Relaxed structures from a DFT study of Zn substituting for Sc at the Σ5 (210)[001] symmetric tilt grain boundary in L12 Al3Sc

They can include metastable forms and reference structures, such as a clean host or a free molecule. Learned potentials proposed many of the starting structures, and made any amorphous part.

A periodic cell (Al81Sc26Zn), relaxed in r2SCAN:
108
Lattice="12.2598 0 0 0 12.2598 0 0 0 12.2598" pbc="T T T"
Zn 0.006 0 0.001
Sc 4.117 0.001 0
Sc 8.144 0 0
Al 2.014 2.012 -0.001
Al 6.131 2.05 0
Al 10.252 2.009 0
Sc 4.093 4.092 0
Sc 8.171 4.091 0
Al 2.05 6.131 -0.001
Al 6.131 6.13 0
Al 10.211 6.13 0
Sc 0.001 8.144 0.001
Sc 4.091 8.17 0
Sc 8.169 8.169 0
Al 6.131 10.211 0
Al 10.249 10.25 0.001
Al 2.011 10.251 0
Al 2.01 0.001 2.007
Al 6.13 0.001 2.048
Al 10.254 -0.001 2.006
Al 0.001 2.009 2.008
Al 4.085 2.036 2.035
Al 8.18 2.036 2.035
Al 2.037 4.082 2.034
Al 6.132 4.084 2.045
Al 10.227 4.08 2.035
Al 0.001 6.13 2.049
Al 4.086 6.131 2.045
Al 8.175 6.13 2.045
Al 2.036 8.18 2.034
Al 6.131 8.177 2.045
Al 10.225 8.18 2.035
Al 4.082 10.225 2.034
Al 8.179 10.225 2.035
Al 0 10.252 2.008
Sc 0.001 -0.001 4.116
Sc 4.092 0.001 4.089
Sc 8.172 0 4.089
Al 2.037 2.036 4.082
Al 6.131 2.045 4.085
Al 10.226 2.035 4.081
Sc 0.002 4.09 4.09
Sc 4.078 4.078 4.078
Sc 8.184 4.077 4.078
Al 2.045 6.13 4.087
Al 6.131 6.13 4.081
Al 10.216 6.13 4.086
Sc 0.001 8.17 4.09
Sc 4.078 8.184 4.078
Sc 8.183 8.183 4.077
Al 2.036 10.225 4.081
Al 6.131 10.216 4.085
Al 10.226 10.225 4.081
Al 2.05 0 6.131
Al 6.131 0.001 6.13
Al 10.212 0.001 6.128
Al 0.001 2.05 6.13
Al 4.087 2.045 6.13
Al 8.176 2.045 6.13
Al 2.046 4.085 6.13
Al 6.131 4.081 6.13
Al 10.216 4.085 6.129
Al 0.001 6.131 6.13
Al 4.082 6.131 6.13
Al 8.18 6.13 6.13
Al 2.046 8.176 6.13
Al 6.13 8.18 6.13
Al 10.216 8.176 6.13
Al 0.001 10.211 6.13
Al 4.086 10.216 6.13
Al 8.175 10.216 6.129
Sc 0.001 0.002 8.144
Sc 4.09 0.001 8.17
Sc 8.17 0 8.17
Al 2.036 2.036 8.179
Al 6.131 2.045 8.175
Al 10.226 2.035 8.179
Sc 0.001 4.091 8.17
Sc 4.079 4.078 8.182
Sc 8.184 4.077 8.182
Al 2.045 6.13 8.174
Al 6.131 6.13 8.179
Al 10.217 6.131 8.173
Sc 0 8.171 8.169
Sc 4.078 8.184 8.182
Sc 8.183 8.183 8.181
Al 2.035 10.226 8.178
Al 6.131 10.216 8.175
Al 10.225 10.226 8.178
Al 6.132 0.001 10.211
Al 4.083 2.036 10.225
Al 8.18 2.036 10.225
Al 2.037 4.082 10.225
Al 6.13 4.084 10.215
Al 10.226 4.081 10.225
Al 0.001 6.131 10.21
Al 4.087 6.131 10.215
Al 8.176 6.13 10.214
Al 2.035 8.181 10.225
Al 6.13 8.177 10.215
Al 10.225 8.179 10.226
Al 4.082 10.225 10.225
Al 8.177 10.225 10.225
Al 2.008 0.002 10.252
Al 10.253 0 10.254
Al 0.002 2.009 10.251
Al 0.001 10.252 10.252
Sc 0.001 4.117 12.258

A periodic cell (Al126Sc41Zn), relaxed in r2SCAN with the first 24 atoms held:
168
Lattice="12.2598 0 0 0 9.1379 0 0 0 26.415" pbc="T T T"
Al 2.043 1.541 0.216
Al 6.13 1.541 0.216
Al 10.217 1.541 0.216
Sc 0 8.482 0.871
Sc 4.087 8.482 0.871
Sc 8.173 8.482 0.871
Al 2.043 4.019 1.262
Al 6.13 4.019 1.262
Al 10.217 4.019 1.262
Al 0 2.273 1.929
Al 4.087 2.273 1.929
Al 8.173 2.273 1.929
Al 0 6.841 24.487
Al 4.087 6.841 24.487
Al 8.173 6.841 24.487
Al 2.043 8.588 25.153
Al 6.13 8.588 25.153
Al 10.217 8.588 25.153
Sc 0 3.913 25.544
Sc 4.087 3.913 25.544
Sc 8.173 3.913 25.544
Al 2.043 6.11 26.199
Al 6.13 6.11 26.199
Al 10.217 6.11 26.199
Al 2.046 6.925 2.254
Al 6.132 6.925 2.256
Al 10.217 6.924 2.254
Al 2.045 0.461 2.861
Al 6.13 0.463 2.867
Al 10.216 0.46 2.862
Sc 0 5.028 2.975
Sc 4.09 5.029 2.973
Sc 8.17 5.028 2.974
Al -0.001 7.797 3.828
Al 4.085 7.796 3.829
Al 8.174 7.796 3.829
Al 2.044 3.2 3.883
Al 6.128 3.198 3.888
Al 10.213 3.2 3.883
Sc -0.001 1.388 4.74
Sc 4.075 1.383 4.758
Sc 8.182 1.383 4.757
Al 2.047 5.928 4.81
Al 6.13 5.925 4.815
Al 10.212 5.928 4.81
Al 4.083 4.111 5.707
Al 8.174 4.111 5.707
Al 12.258 4.108 5.703
Al 2.033 8.684 5.662
Al 6.128 8.693 5.654
Al 10.225 8.683 5.661
Al 2.031 2.283 6.61
Al 6.128 2.288 6.606
Al 10.227 2.284 6.611
Sc -0.001 6.85 6.586
Sc 4.089 6.855 6.602
Sc 8.169 6.855 6.602
Al 4.076 0.458 7.511
Al 8.182 0.458 7.51
Al 2.036 5.032 7.548
Al 10.223 5.032 7.548
Al -0.001 0.435 7.566
Al 6.129 5.019 7.563
Sc -0.001 3.201 8.441
Al 2 7.797 8.434
Al 6.129 7.775 8.392
Al 10.257 7.797 8.434
Sc 4.069 3.194 8.463
Sc 8.189 3.194 8.463
Al 1.996 1.337 9.322
Al 10.262 1.337 9.322
Al 6.129 1.379 9.315
Al 4.091 5.918 9.371
Al 8.168 5.919 9.371
Al 12.258 5.994 9.364
Sc 4.112 8.674 10.235
Sc 8.144 8.675 10.235
Al 2.019 4.116 10.328
Al 6.127 4.088 10.34
Al 10.237 4.117 10.326
Al 2.036 6.806 10.942
Al 10.218 6.806 10.943
Al 6.127 6.751 10.958
Al 12.258 2.259 11.201
Al 4.078 2.284 11.261
Al 8.177 2.284 11.261
Al 1.981 0.492 11.853
Al 10.275 0.491 11.851
Al 6.128 0.576 11.937
Zn 12.258 7.937 12.056
Sc 12.258 5.114 12.296
Sc 4.068 5.165 12.307
Sc 8.187 5.163 12.308
Al 2.013 2.969 12.979
Al 6.125 3.037 12.983
Al 10.238 2.968 12.979
Al 6.127 7.625 13.413
Al 2.17 7.614 13.451
Al 10.085 7.616 13.451
Sc 4.079 0.718 14.058
Sc 8.178 0.721 14.055
Sc 12.258 0.75 14.095
Al 2.058 5.12 14.445
Al 6.13 5.143 14.446
Al 10.201 5.12 14.444
Al 12.257 6.888 15.074
Al 4.113 6.878 15.153
Al 8.143 6.877 15.152
Al 6.129 2.24 15.459
Al 2.054 2.25 15.467
Al 10.205 2.251 15.467
Al 2.047 8.71 16.061
Al 6.131 8.712 16.065
Al 10.214 8.71 16.06
Sc -0.001 4.141 16.158
Sc 4.093 4.137 16.182
Sc 8.165 4.137 16.183
Al -0.001 1.375 17.041
Al 4.089 1.366 17.035
Al 8.169 1.366 17.034
Al 2.045 5.964 17.07
Al 6.13 5.961 17.089
Al 10.216 5.963 17.069
Sc -0.001 7.773 17.934
Al 2.041 3.239 18.019
Al 6.129 3.233 18.02
Al 10.218 3.24 18.019
Sc 4.084 7.775 17.95
Sc 8.174 7.774 17.95
Al 2.041 0.475 18.852
Al 6.129 0.473 18.854
Al 10.218 0.474 18.853
Al 4.081 5.047 18.912
Al 8.175 5.047 18.912
Al 12.258 5.048 18.902
Sc -0.001 2.306 19.812
Sc 4.086 2.303 19.81
Sc 8.172 2.304 19.811
Al 2.04 6.87 19.803
Al 6.129 6.871 19.808
Al 10.219 6.87 19.803
Al -0.001 8.696 20.703
Al 4.086 8.696 20.707
Al 8.173 8.696 20.706
Al 2.041 4.132 20.763
Al 6.129 4.132 20.766
Al 10.216 4.132 20.762
Al 2.042 1.37 21.601
Al 6.129 1.369 21.601
Al 10.216 1.369 21.601
Sc -0.001 5.967 21.665
Sc 4.085 5.967 21.668
Sc 8.173 5.967 21.668
Al 2.041 7.779 22.529
Al 6.127 7.78 22.529
Al 10.215 7.779 22.53
Al 4.085 3.235 22.586
Al 8.173 3.234 22.586
Al 12.259 3.234 22.585
Sc -0.001 0.463 23.441
Sc 4.085 0.464 23.443
Sc 8.174 0.464 23.441
Al 2.04 5.035 23.552
Al 6.127 5.036 23.552
Al 10.214 5.036 23.552
Al 2.041 2.362 24.161
Al 6.13 2.361 24.16
Al 10.216 2.361 24.161

A periodic cell (Al126Sc41Zn), relaxed in r2SCAN with the first 24 atoms held:
168
Lattice="12.2598 0 0 0 9.1379 0 0 0 26.415" pbc="T T T"
Al 2.043 1.541 0.216
Al 6.13 1.541 0.216
Al 10.217 1.541 0.216
Sc 0 8.482 0.871
Sc 4.087 8.482 0.871
Sc 8.173 8.482 0.871
Al 2.043 4.019 1.262
Al 6.13 4.019 1.262
Al 10.217 4.019 1.262
Al 0 2.273 1.929
Al 4.087 2.273 1.929
Al 8.173 2.273 1.929
Al 0 6.841 24.487
Al 4.087 6.841 24.487
Al 8.173 6.841 24.487
Al 2.043 8.588 25.153
Al 6.13 8.588 25.153
Al 10.217 8.588 25.153
Sc 0 3.913 25.544
Sc 4.087 3.913 25.544
Sc 8.173 3.913 25.544
Al 2.043 6.11 26.199
Al 6.13 6.11 26.199
Al 10.217 6.11 26.199
Al 2.043 6.918 2.255
Al 6.132 6.918 2.253
Al 10.22 6.918 2.255
Al 2.042 0.454 2.862
Al 6.13 0.455 2.856
Al 10.218 0.454 2.862
Sc 0 5.02 2.977
Sc 4.086 5.022 2.971
Sc 8.174 5.022 2.971
Al 0 7.785 3.832
Al 4.084 7.785 3.828
Al 8.175 7.785 3.827
Al 2.041 3.19 3.882
Al 6.128 3.189 3.876
Al 10.216 3.191 3.882
Sc 4.085 1.374 4.742
Sc 8.173 1.374 4.742
Sc -0.001 1.373 4.751
Al 2.041 5.913 4.813
Al 6.13 5.916 4.811
Al 10.219 5.913 4.813
Al 6.129 8.671 5.648
Al -0.001 4.098 5.713
Al 4.081 4.1 5.697
Al 8.176 4.101 5.698
Al 2.042 8.67 5.657
Al 10.216 8.671 5.656
Al 2.042 2.268 6.6
Al 6.129 2.268 6.588
Al 10.216 2.268 6.6
Sc 0 6.84 6.607
Sc 4.079 6.835 6.602
Sc 8.181 6.835 6.603
Al 0 0.437 7.513
Al 4.077 0.434 7.495
Al 8.183 0.435 7.494
Al 2.036 4.993 7.557
Al 6.13 5.018 7.551
Al 10.224 4.993 7.557
Sc 4.098 3.162 8.428
Sc 8.161 3.163 8.428
Al 2.033 7.748 8.423
Al 10.226 7.749 8.424
Al 6.129 7.763 8.383
Sc 0 3.151 8.471
Al 6.13 1.335 9.291
Al 2.052 1.353 9.319
Al 10.209 1.354 9.32
Al 4.062 5.896 9.383
Al 8.195 5.896 9.383
Al 12.259 5.864 9.434
Sc -0.001 8.681 10.25
Sc 4.076 8.652 10.233
Sc 8.181 8.652 10.231
Al 2.049 4.089 10.343
Al 6.129 4.107 10.312
Al 10.208 4.089 10.344
Al 6.127 6.783 10.929
Al 1.966 6.702 11.039
Al 10.287 6.703 11.036
Al 4.142 2.275 11.196
Al 8.115 2.274 11.195
Al 12.258 2.323 11.314
Al 6.129 0.549 11.925
Al 2.048 0.566 11.933
Al 10.21 0.567 11.932
Sc 4.134 5.25 12.318
Sc 8.123 5.252 12.32
Al 2.349 3.017 12.983
Al 6.127 3.032 12.984
Al 9.905 3.017 12.983
Al 6.13 7.614 13.406
Al 2.105 7.674 13.461
Al 10.158 7.672 13.462
Zn 12.258 3.583 13.648
Sc 0 0.675 14.073
Sc 4.098 0.706 14.087
Sc 8.162 0.704 14.087
Al 1.958 5.183 14.372
Al 10.302 5.182 14.374
Al 6.13 5.147 14.465
Al 4.102 6.905 15.138
Al 8.156 6.902 15.138
Al -0.001 6.974 15.145
Al 6.131 2.249 15.467
Al 2.004 2.281 15.453
Al 10.258 2.282 15.453
Sc 4.062 4.148 16.143
Sc 8.198 4.148 16.143
Al 6.131 8.706 16.065
Al 2.04 8.754 16.092
Al 10.225 8.755 16.092
Sc 0 4.212 16.286
Al 4.08 1.388 17.036
Al 8.18 1.389 17.037
Al 0.001 1.391 17.07
Al 2.053 5.995 17.073
Al 6.132 5.968 17.081
Al 10.209 5.994 17.073
Al 2.053 3.254 18.027
Al 6.131 3.256 18.008
Al 10.208 3.253 18.027
Sc 0 7.795 17.975
Sc 4.087 7.79 17.952
Sc 8.173 7.79 17.951
Al 6.13 0.491 18.841
Al 2.044 0.49 18.865
Al 10.216 0.49 18.865
Al -0.001 5.076 18.949
Al 4.087 5.058 18.902
Al 8.172 5.058 18.902
Sc 0 2.324 19.825
Sc 4.088 2.316 19.809
Sc 8.172 2.316 19.81
Al 2.047 6.884 19.814
Al 6.13 6.878 19.803
Al 10.211 6.885 19.814
Al 0 8.71 20.716
Al 4.089 8.707 20.709
Al 8.172 8.707 20.709
Al 2.047 4.143 20.774
Al 6.129 4.143 20.756
Al 10.211 4.143 20.775
Al 2.046 1.381 21.607
Al 6.129 1.379 21.601
Al 10.214 1.381 21.608
Sc -0.001 5.979 21.677
Sc 4.09 5.975 21.666
Sc 8.168 5.975 21.666
Al 2.044 7.787 22.532
Al 6.129 7.785 22.533
Al 10.212 7.788 22.533
Al 0 3.244 22.595
Al 4.088 3.241 22.585
Al 8.171 3.241 22.586
Sc 0 0.47 23.448
Sc 4.088 0.469 23.445
Sc 8.172 0.47 23.445
Al 2.044 5.04 23.554
Al 6.128 5.04 23.552
Al 10.211 5.041 23.555
Al 2.045 2.367 24.163
Al 6.129 2.366 24.16
Al 10.214 2.368 24.163

A periodic cell (Al126Sc41Zn), relaxed in r2SCAN with the first 24 atoms held:
168
Lattice="12.2598 0 0 0 9.1379 0 0 0 26.415" pbc="T T T"
Al 2.043 1.541 0.216
Al 6.13 1.541 0.216
Al 10.217 1.541 0.216
Sc 0 8.482 0.871
Sc 4.087 8.482 0.871
Sc 8.173 8.482 0.871
Al 2.043 4.019 1.262
Al 6.13 4.019 1.262
Al 10.217 4.019 1.262
Al 0 2.273 1.929
Al 4.087 2.273 1.929
Al 8.173 2.273 1.929
Al 0 6.841 24.487
Al 4.087 6.841 24.487
Al 8.173 6.841 24.487
Al 2.043 8.588 25.153
Al 6.13 8.588 25.153
Al 10.217 8.588 25.153
Sc 0 3.913 25.544
Sc 4.087 3.913 25.544
Sc 8.173 3.913 25.544
Al 2.043 6.11 26.199
Al 6.13 6.11 26.199
Al 10.217 6.11 26.199
Al 2.046 6.927 2.255
Al 6.132 6.927 2.255
Al 10.218 6.927 2.255
Al 2.044 0.464 2.861
Al 6.13 0.464 2.866
Al 10.217 0.462 2.863
Sc 0.001 5.028 2.977
Sc 4.09 5.03 2.971
Sc 8.17 5.029 2.971
Al 0 7.799 3.831
Al 4.087 7.799 3.828
Al 8.173 7.798 3.827
Al 2.044 3.201 3.883
Al 6.128 3.201 3.888
Al 10.213 3.202 3.884
Sc -0.001 1.388 4.75
Sc 4.075 1.386 4.758
Sc 8.184 1.387 4.757
Al 2.051 5.928 4.809
Al 6.13 5.927 4.811
Al 10.209 5.928 4.809
Al 6.129 8.697 5.649
Al -0.001 4.109 5.704
Al 4.086 4.114 5.708
Al 8.17 4.113 5.708
Al 2.039 8.684 5.661
Al 10.22 8.682 5.662
Al 2.038 2.288 6.614
Al 6.129 2.295 6.604
Al 10.22 2.289 6.614
Sc -0.001 6.845 6.583
Sc 4.096 6.857 6.599
Sc 8.163 6.857 6.6
Al 4.082 0.465 7.51
Al 8.177 0.464 7.509
Al 2.042 5.037 7.547
Al 10.218 5.035 7.548
Al 0.001 0.441 7.57
Al 6.13 5.025 7.567
Sc 0 3.215 8.437
Al 2.032 7.791 8.41
Al 6.128 7.779 8.393
Al 10.225 7.79 8.411
Sc 4.074 3.204 8.467
Sc 8.185 3.203 8.467
Al 2.016 1.359 9.322
Al 6.13 1.389 9.318
Al 10.245 1.36 9.325
Al 4.067 5.929 9.388
Al 8.191 5.929 9.389
Al 12.257 5.964 9.377
Zn 12.257 8.605 10.246
Sc 4.125 8.685 10.237
Sc 8.132 8.685 10.237
Al 2.014 4.13 10.337
Al 6.128 4.093 10.348
Al 10.242 4.13 10.337
Al 6.127 6.746 10.953
Al 2 6.848 10.953
Al 10.252 6.847 10.956
Al 12.258 2.251 11.21
Al 4.058 2.28 11.277
Al 8.2 2.279 11.276
Al 1.952 0.47 11.865
Al 10.305 0.469 11.865
Al 6.129 0.595 11.946
Sc 4.054 5.172 12.309
Sc 8.204 5.173 12.31
Sc 12.258 5.201 12.355
Al 1.994 2.975 12.976
Al 10.26 2.974 12.976
Al 6.127 3.05 12.991
Al 6.13 7.631 13.398
Al 2.031 7.596 13.459
Al 10.223 7.596 13.46
Sc 4.064 0.704 14.056
Sc 8.194 0.709 14.054
Sc 12.259 0.696 14.105
Al 6.131 5.162 14.438
Al 2.048 5.104 14.463
Al 10.212 5.103 14.464
Al 4.079 6.884 15.112
Al 8.177 6.883 15.114
Al 12.257 6.864 15.135
Al 2.045 2.238 15.462
Al 6.13 2.218 15.455
Al 10.216 2.239 15.461
Al 6.132 8.695 16.046
Al 2.045 8.7 16.072
Al 10.215 8.699 16.073
Sc -0.001 4.124 16.187
Sc 4.097 4.13 16.174
Sc 8.163 4.129 16.176
Al 0 1.36 17.043
Al 4.086 1.358 17.03
Al 8.173 1.357 17.029
Al 2.047 5.953 17.081
Al 6.131 5.953 17.082
Al 10.214 5.952 17.081
Sc 4.089 7.765 17.943
Sc 8.169 7.764 17.945
Al 2.046 3.227 18.02
Al 6.129 3.224 18.014
Al 10.212 3.227 18.021
Sc -0.001 7.763 17.95
Al 6.13 0.465 18.847
Al 2.044 0.464 18.856
Al 10.215 0.463 18.857
Al 4.087 5.04 18.908
Al 8.17 5.039 18.908
Al 12.258 5.039 18.915
Sc -0.001 2.296 19.811
Sc 4.088 2.296 19.808
Sc 8.171 2.296 19.809
Al 2.044 6.862 19.808
Al 6.129 6.866 19.807
Al 10.214 6.862 19.808
Al -0.001 8.689 20.706
Al 4.088 8.689 20.705
Al 8.171 8.689 20.705
Al 2.042 4.125 20.764
Al 6.129 4.124 20.764
Al 10.215 4.125 20.764
Al 2.043 1.364 21.6
Al 6.129 1.363 21.6
Al 10.215 1.364 21.601
Sc -0.001 5.962 21.67
Sc 4.086 5.961 21.668
Sc 8.171 5.961 21.668
Al 2.042 7.774 22.53
Al 6.127 7.775 22.529
Al 10.213 7.774 22.53
Al 4.086 3.229 22.586
Al 8.172 3.229 22.585
Al 12.258 3.229 22.586
Sc 0 0.459 23.44
Sc 4.086 0.459 23.44
Sc 8.173 0.46 23.44
Al 2.04 5.032 23.553
Al 6.126 5.033 23.553
Al 10.213 5.032 23.553
Al 2.042 2.357 24.16
Al 6.13 2.357 24.16
Al 10.216 2.357 24.16

A slab (Al126Sc41Zn), relaxed in r2SCAN with the first 24 atoms held:
168
Lattice="12.2598 0 0 0 9.1379 0 0 0 38.92" pbc="T T F"
Al 0.001 6.84 17.536
Al 4.088 6.84 17.536
Al 8.174 6.84 17.536
Al 2.044 8.568 18.208
Al 6.131 8.568 18.208
Al 10.217 8.568 18.208
Sc 0.001 3.914 18.576
Sc 4.088 3.914 18.576
Sc 8.174 3.914 18.576
Al 2.044 6.105 19.265
Al 6.131 6.105 19.265
Al 10.217 6.105 19.265
Al 2.044 1.536 19.653
Al 6.131 1.536 19.653
Al 10.217 1.536 19.653
Sc 0.001 8.483 20.342
Sc 4.088 8.483 20.342
Sc 8.174 8.483 20.342
Al 2.044 3.999 20.71
Al 6.131 3.999 20.71
Al 10.217 3.999 20.71
Al 0.001 2.271 21.382
Al 4.088 2.271 21.382
Al 8.174 2.271 21.382
Al 2.038 7.724 6.491
Al 6.125 7.724 6.491
Al 10.211 7.724 6.491
Sc 4.083 0.467 7.272
Sc 8.169 0.468 7.272
Sc 12.256 0.468 7.272
Al 2.038 5.137 7.478
Al 6.124 5.137 7.478
Al 10.211 5.137 7.478
Al 4.082 6.815 8.111
Al 8.169 6.815 8.111
Al 12.256 6.814 8.111
Al 2.041 2.313 8.266
Al 6.128 2.313 8.267
Al 10.214 2.313 8.267
Al 2.04 8.661 9.119
Al 6.127 8.661 9.119
Al 10.213 8.662 9.119
Sc 4.083 4.133 9.238
Sc 8.17 4.133 9.238
Sc 12.256 4.133 9.238
Al 4.083 1.382 10.036
Al 8.17 1.382 10.036
Al 12.257 1.382 10.036
Al 2.039 5.969 10.126
Al 6.126 5.969 10.127
Al 10.213 5.969 10.126
Al 2.041 3.202 11.014
Al 6.127 3.202 11.014
Al 10.214 3.202 11.014
Sc 4.083 7.792 11.017
Sc 8.17 7.792 11.017
Sc 12.256 7.792 11.017
Al 2.041 0.479 11.905
Al 6.128 0.48 11.905
Al 10.214 0.48 11.905
Al 4.083 5.049 11.951
Al 8.17 5.049 11.951
Al 12.257 5.049 11.951
Sc 4.084 2.302 12.838
Sc 8.171 2.302 12.838
Sc 12.257 2.302 12.838
Al 2.041 6.869 12.858
Al 6.128 6.869 12.858
Al 10.214 6.869 12.858
Al 2.041 4.131 13.798
Al 6.128 4.131 13.799
Al 10.215 4.131 13.798
Al 4.084 8.698 13.765
Al 8.171 8.698 13.765
Al 12.257 8.697 13.765
Al 2.041 1.371 14.644
Al 6.127 1.372 14.644
Al 10.214 1.372 14.644
Sc 4.084 5.966 14.72
Sc 8.171 5.966 14.72
Sc 12.258 5.966 14.721
Al -0.001 3.233 15.618
Al 4.086 3.233 15.618
Al 8.172 3.233 15.618
Al 2.041 7.782 15.586
Al 6.127 7.782 15.586
Al 10.214 7.782 15.586
Sc 0 0.468 16.506
Sc 4.086 0.468 16.506
Sc 8.173 0.468 16.506
Al 2.042 5.038 16.596
Al 6.129 5.038 16.596
Al 10.216 5.038 16.596
Al 2.043 2.37 17.192
Al 6.13 2.37 17.192
Al 10.217 2.371 17.192
Al 2.046 6.943 21.725
Al 6.13 6.944 21.729
Al 10.214 6.943 21.725
Al 2.046 0.471 22.323
Al 6.129 0.472 22.323
Al 10.211 0.47 22.323
Sc 0 5.041 22.408
Sc 4.09 5.041 22.406
Sc 8.169 5.04 22.407
Al 2.045 3.215 23.327
Al 6.127 3.215 23.332
Al 10.21 3.215 23.328
Al -0.001 7.808 23.293
Al 4.085 7.804 23.306
Al 8.173 7.804 23.306
Sc 4.09 1.398 24.204
Sc 8.164 1.398 24.204
Sc 12.257 1.399 24.195
Al 2.046 5.945 24.267
Al 6.127 5.946 24.282
Al 10.209 5.944 24.267
Al 4.088 4.133 25.149
Al 8.166 4.133 25.149
Al 12.256 4.135 25.137
Al 2.046 8.701 25.119
Al 6.127 8.701 25.141
Al 10.208 8.701 25.121
Al 2.05 2.301 26.05
Al 6.127 2.292 26.067
Al 10.206 2.299 26.05
Sc 4.077 6.87 26.096
Sc 8.178 6.87 26.097
Sc 12.257 6.877 26.059
Al 12.256 0.48 26.947
Al 4.088 0.474 26.989
Al 8.165 0.474 26.988
Al 2.039 5.049 27.007
Al 10.216 5.048 27.009
Al 6.128 5.064 27.028
Sc 12.256 3.22 27.842
Sc 4.095 3.223 27.887
Sc 8.157 3.223 27.888
Al 2.027 7.763 27.914
Al 6.127 7.793 27.942
Al 10.227 7.763 27.915
Al 2.036 1.415 28.78
Al 6.127 1.393 28.822
Al 10.216 1.418 28.781
Al 12.258 5.936 28.871
Al 4.068 5.952 28.893
Al 8.184 5.953 28.894
Sc 12.255 8.74 29.64
Sc 4.012 8.707 29.748
Al 2.033 4.109 29.781
Al 6.126 4.102 29.802
Al 10.217 4.106 29.78
Sc 8.242 8.706 29.751
Al 12.255 2.328 30.702
Al 1.933 6.823 30.68
Al 10.323 6.821 30.68
Al 6.127 6.906 30.662
Al 4.071 2.271 30.811
Al 8.179 2.271 30.808
Al 6.124 0.57 31.44
Al 1.932 0.666 31.473
Al 10.315 0.668 31.477
Zn 12.245 4.919 31.601
Sc 4.085 5.064 31.654
Sc 8.167 5.065 31.653
Al 6.124 3.178 32.417
Al 1.992 3.263 32.448
Al 10.249 3.255 32.453
